Relaxed structures: P42/mnm TaO2(101) on Pnma SnSe(100)

4 cells of TaO2(101) on 6 of SnSe(100), with [010] along [012]; the film is strained by +2.0% and −1.4% in the plane and −0.2% along its normal. The learned potential PET-MAD placed the film on the substrate, for up to three pairs of terminations. DFT then relaxed up to 6 Å on each side of the interface, with the rest of the substrate held and the rest of the film rigid, and the same atoms of each slab alone.

The interface (80 O, 48 Se, 48 Sn and 40 Ta atoms), relaxed in r2SCAN+rVV10:
216
Lattice="4.1122 9.2161 0 -12.3366 0 0 0 0 48" pbc="T T F"
Sn -9.268 4.126 7.083
Sn -5.156 4.126 7.083
Sn -1.044 4.126 7.083
Sn -5.156 8.734 7.083
Sn -1.044 8.734 7.083
Sn 3.068 8.734 7.083
Se -7.212 2.27 7.388
Se -3.1 2.27 7.388
Se 1.012 2.27 7.388
Se -7.212 6.878 7.388
Se -3.1 6.878 7.388
Se 1.012 6.878 7.388
Se -9.27 4.575 9.785
Se -5.158 4.575 9.785
Se -1.045 4.575 9.785
Se -5.158 9.184 9.785
Se -1.045 9.184 9.785
Se 3.067 9.184 9.785
Sn -11.327 1.81 10.087
Sn -7.215 1.81 10.087
Sn -3.103 1.81 10.087
Sn -7.215 6.418 10.087
Sn -3.103 6.418 10.087
Sn 1.01 6.418 10.087
Sn -9.252 2.869 12.847
Sn -5.14 2.869 12.847
Sn -1.028 2.869 12.847
Sn -5.14 7.477 12.847
Sn -1.028 7.477 12.847
Sn 3.084 7.477 12.847
Se -11.309 0.089 13.182
Se -7.196 0.089 13.182
Se -3.084 0.089 13.182
Se -7.196 4.697 13.182
Se -3.084 4.697 13.182
Se 1.028 4.697 13.182
Se -9.252 2.393 15.572
Se -5.14 2.393 15.572
Se -1.028 2.393 15.572
Se -5.14 7.001 15.572
Se -1.028 7.001 15.572
Se 3.084 7.001 15.572
Sn -11.309 0.565 15.907
Sn -7.196 0.565 15.907
Sn -3.084 0.565 15.907
Sn -7.196 5.173 15.907
Sn -3.084 5.173 15.907
Sn 1.028 5.173 15.907
Sn -9.252 4.043 18.59
Sn -5.14 4.043 18.59
Sn -1.028 4.043 18.59
Sn -5.14 8.651 18.59
Sn -1.028 8.651 18.59
Sn 3.084 8.651 18.59
Se -11.309 2.216 18.925
Se -7.196 2.216 18.925
Se -3.084 2.216 18.925
Se -7.196 6.824 18.925
Se -3.084 6.824 18.925
Se 1.028 6.824 18.925
Se -9.252 4.519 21.315
Se -5.14 4.519 21.315
Se -1.028 4.519 21.315
Se -5.14 9.128 21.315
Se -1.028 9.128 21.315
Se 3.084 9.128 21.315
Sn -11.309 1.739 21.65
Sn -7.196 1.739 21.65
Sn -3.084 1.739 21.65
Sn -7.196 6.347 21.65
Sn -3.084 6.347 21.65
Sn 1.028 6.347 21.65
Sn -1.037 3.072 23.974
Sn -5.257 3.154 24.008
Sn 3 7.566 23.966
Sn -1.05 7.739 24.015
Sn -9.27 2.969 24.175
Se -7.276 4.819 24.508
Sn -5.2 7.461 24.513
Se -3.04 0.15 24.623
Se -3.067 4.815 24.566
Se 1.032 4.838 24.551
Se -7.157 0.15 24.964
Se -7.361 9.178 25.041
Se -9.394 2.422 26.904
Se -5.119 6.924 27.13
Sn 1.113 4.451 27.341
Sn -3.084 5.11 27.369
Sn 1.479 9.202 27.477
Sn -11.081 0.563 27.647
Se -4.514 1.927 27.637
Sn -6.831 0.33 27.684
Sn -6.477 4.612 27.827
Se -0.912 2.159 27.89
Se -1.321 7.242 27.957
Se -8.961 5.716 28.211
O -3.082 0.186 29.911
O -8.171 2.592 29.915
O 1.465 3.501 29.864
O -1.052 4.866 29.935
O -3.724 5.734 29.975
O -6.183 7.193 30.043
O 3.46 8.152 30.071
O -5.785 1.01 30.192
Ta -4.086 1.759 30.334
Ta -9.147 4.157 30.292
Ta -2.031 6.428 30.441
Ta -0.426 3.084 30.466
Ta -7.146 8.684 30.526
Ta -5.602 5.332 30.596
Ta -7.663 0.861 30.734
Ta 1.642 7.692 30.733
O -5.12 3.481 31.014
O -3.131 8.159 31.033
O -2.516 2.813 31.078
O 2.067 5.822 31.134
O -9.681 0.587 31.153
O -0.004 1.305 31.172
O -7.631 5.133 31.211
O -0.412 7.436 31.168
O 0.158 4.03 32.25
O -4.288 1.104 32.319
O -9.485 3.433 32.262
O -2.266 5.666 32.322
O -7.066 1.82 32.371
O -5.005 6.43 32.357
O -7.406 8.002 32.387
O 2.216 8.627 32.363
Ta -1.78 3.736 32.725
Ta -6.928 6.059 32.847
Ta -9.056 1.565 32.904
Ta 0.229 8.405 32.852
Ta -5.409 2.722 33.027
Ta 1.706 5.024 33.04
Ta -3.395 7.312 32.984
Ta -0.321 0.423 33.078
O -3.758 3.675 33.644
O -11.005 1.334 33.659
O -1.504 2.053 33.686
O -6.6 4.361 33.748
O -8.935 5.931 33.664
O 0.552 6.667 33.736
O -1.747 8.267 33.658
O -4.54 8.965 33.716
O -1.293 4.612 34.725
O -3.326 0.016 34.769
O -5.594 1.631 34.767
O -8.437 2.357 34.766
O 1.581 3.909 34.759
O -3.563 6.248 34.786
O -6.4 6.935 34.772
O 3.621 8.521 34.807
Ta -1.595 0.933 35.389
Ta -10.333 2.086 35.39
Ta -6.735 3.237 35.389
Ta -3.137 4.39 35.39
Ta 0.462 5.541 35.389
Ta -8.277 6.694 35.39
Ta -4.679 7.845 35.389
Ta -1.081 8.998 35.39
O -9.95 0.18 36.124
O 0.077 1.92 36.127
O -2.754 2.484 36.124
O -5.064 4.224 36.127
O -7.894 4.788 36.124
O 2.133 6.528 36.127
O -0.698 7.092 36.124
O -3.007 8.832 36.127
O -1.995 0.059 37.18
O -4.806 0.668 37.175
O -7.135 2.363 37.18
O -9.946 2.973 37.175
O 0.061 4.667 37.18
O -2.75 5.277 37.175
O -5.079 6.971 37.18
O -7.89 7.581 37.175
Ta -6.774 0.593 37.987
Ta -3.253 1.582 37.986
Ta 0.423 2.897 37.987
Ta -8.393 3.886 37.986
Ta -4.718 5.201 37.987
Ta -1.196 6.19 37.986
Ta 2.479 7.505 37.987
Ta -6.337 8.494 37.986
O -8.728 0.18 38.471
O -11.44 1.012 38.47
O -1.531 2.484 38.471
O -4.243 3.317 38.47
O -6.671 4.788 38.471
O -9.383 5.621 38.47
O 0.525 7.092 38.471
O -2.187 7.925 38.47
O -3.425 0.586 39.831
O -6.152 1.388 39.84
O -8.566 2.89 39.831
O 1.045 3.692 39.84
O -1.369 5.194 39.831
O -4.096 5.996 39.84
O -6.509 7.498 39.831
O 3.101 8.3 39.84
Ta -11.583 0.064 40.23
Ta -8.119 0.917 40.233
Ta -4.387 2.368 40.23
Ta -0.923 3.221 40.233
Ta -9.527 4.672 40.23
Ta -6.063 5.525 40.233
Ta -2.331 6.976 40.23
Ta 1.134 7.829 40.233
O -10.01 0.727 40.973
O -0.367 1.604 40.969
O -2.813 3.03 40.973
O -5.507 3.908 40.969
O -7.954 5.335 40.973
O 1.689 6.212 40.969
O -0.757 7.639 40.973
O -3.451 8.516 40.969

The strained slab of P42/mnm TaO2(101) alone (80 O and 40 Ta atoms), relaxed in r2SCAN+rVV10:
120
Lattice="4.1122 9.2161 0 -12.3366 0 0 0 0 25.6" pbc="T T F"
O -1.065 4.634 7.038
O -3.337 0.099 7.491
O -5.959 1.103 7.479
O -8.319 2.594 7.482
O 1.337 3.377 7.596
O -3.733 5.7 7.633
O -6.247 7.21 7.566
O 3.406 8.092 7.564
Ta -1.97 5.807 8.228
Ta 1.493 7.719 8.24
Ta -4.318 1.693 8.276
Ta -0.612 3.163 8.256
Ta -9.373 3.954 8.257
Ta -5.658 5.532 8.293
Ta -7.715 0.855 8.362
Ta -7.345 8.674 8.359
O -2.572 2.596 8.555
O -5.234 3.541 8.623
O 2.034 5.793 8.624
O -9.755 0.557 8.664
O -7.645 5.069 8.67
O -0.519 7.14 8.681
O -0.114 1.246 8.751
O -3.296 8.296 8.934
O 0.064 4.01 9.947
O 2.088 8.521 9.94
O -4.489 0.864 10.039
O -7.228 1.72 10.039
O -9.585 3.339 10.049
O -5.081 6.248 10.013
O -2.425 5.659 10.127
O -7.516 7.845 10.081
Ta -1.948 3.718 10.398
Ta 0.124 8.169 10.424
Ta -7.051 5.905 10.503
Ta -9.206 1.393 10.611
Ta -5.477 2.599 10.553
Ta -0.454 0.319 10.682
Ta 1.615 4.985 10.668
Ta -3.527 7.284 10.768
O -11.164 1.226 11.314
O -1.621 1.912 11.275
O -3.893 3.496 11.321
O -6.699 4.179 11.342
O -9.026 5.848 11.286
O -1.812 8.138 11.32
O -4.739 8.856 11.318
O 0.42 6.544 11.406
O -5.776 1.569 12.42
O -8.555 2.26 12.429
O 1.447 3.862 12.41
O -1.392 4.482 12.383
O -6.55 6.807 12.401
O 0.626 9.113 12.375
O -3.713 6.103 12.469
O 3.451 8.434 12.455
Ta -1.724 0.836 13.042
Ta -10.463 1.988 13.044
Ta -6.864 3.14 13.042
Ta -3.266 4.293 13.044
Ta 0.332 5.444 13.042
Ta -8.407 6.597 13.044
Ta -4.808 7.748 13.042
Ta -1.21 8.901 13.044
O -10.08 0.083 13.777
O -0.053 1.823 13.781
O -2.883 2.387 13.777
O -5.193 4.127 13.781
O -8.024 4.691 13.777
O 2.003 6.431 13.781
O -0.827 6.995 13.777
O -3.137 8.735 13.781
O -4.935 0.571 14.828
O -7.265 2.265 14.833
O -10.075 2.875 14.828
O -0.068 4.569 14.833
O -2.879 5.179 14.828
O -5.209 6.873 14.833
O -8.019 7.483 14.828
O 1.988 9.177 14.833
Ta -6.903 0.496 15.641
Ta -3.382 1.484 15.639
Ta 0.293 2.8 15.641
Ta -8.522 3.788 15.639
Ta -4.847 5.104 15.641
Ta -1.326 6.092 15.639
Ta 2.349 7.408 15.641
Ta -6.466 8.396 15.639
O -8.857 0.082 16.125
O -11.569 0.915 16.123
O -1.661 2.386 16.125
O -4.373 3.219 16.123
O -6.801 4.69 16.125
O -9.513 5.523 16.123
O 0.395 6.994 16.125
O -2.317 7.827 16.123
O -3.555 0.488 17.485
O -6.281 1.29 17.494
O -8.695 2.792 17.485
O 0.915 3.594 17.494
O -1.499 5.096 17.485
O -4.225 5.898 17.494
O -6.639 7.4 17.485
O 2.971 8.202 17.494
Ta -8.248 0.819 17.887
Ta -4.516 2.27 17.884
Ta -1.052 3.123 17.887
Ta -9.657 4.574 17.884
Ta -6.192 5.427 17.887
Ta -2.46 6.879 17.884
Ta 1.004 7.731 17.887
Ta -7.601 9.182 17.884
O -10.139 0.629 18.627
O -0.496 1.506 18.623
O -2.943 2.933 18.627
O -5.637 3.81 18.623
O -8.083 5.237 18.627
O 1.56 6.114 18.623
O -0.887 7.541 18.627
O -3.58 8.418 18.623
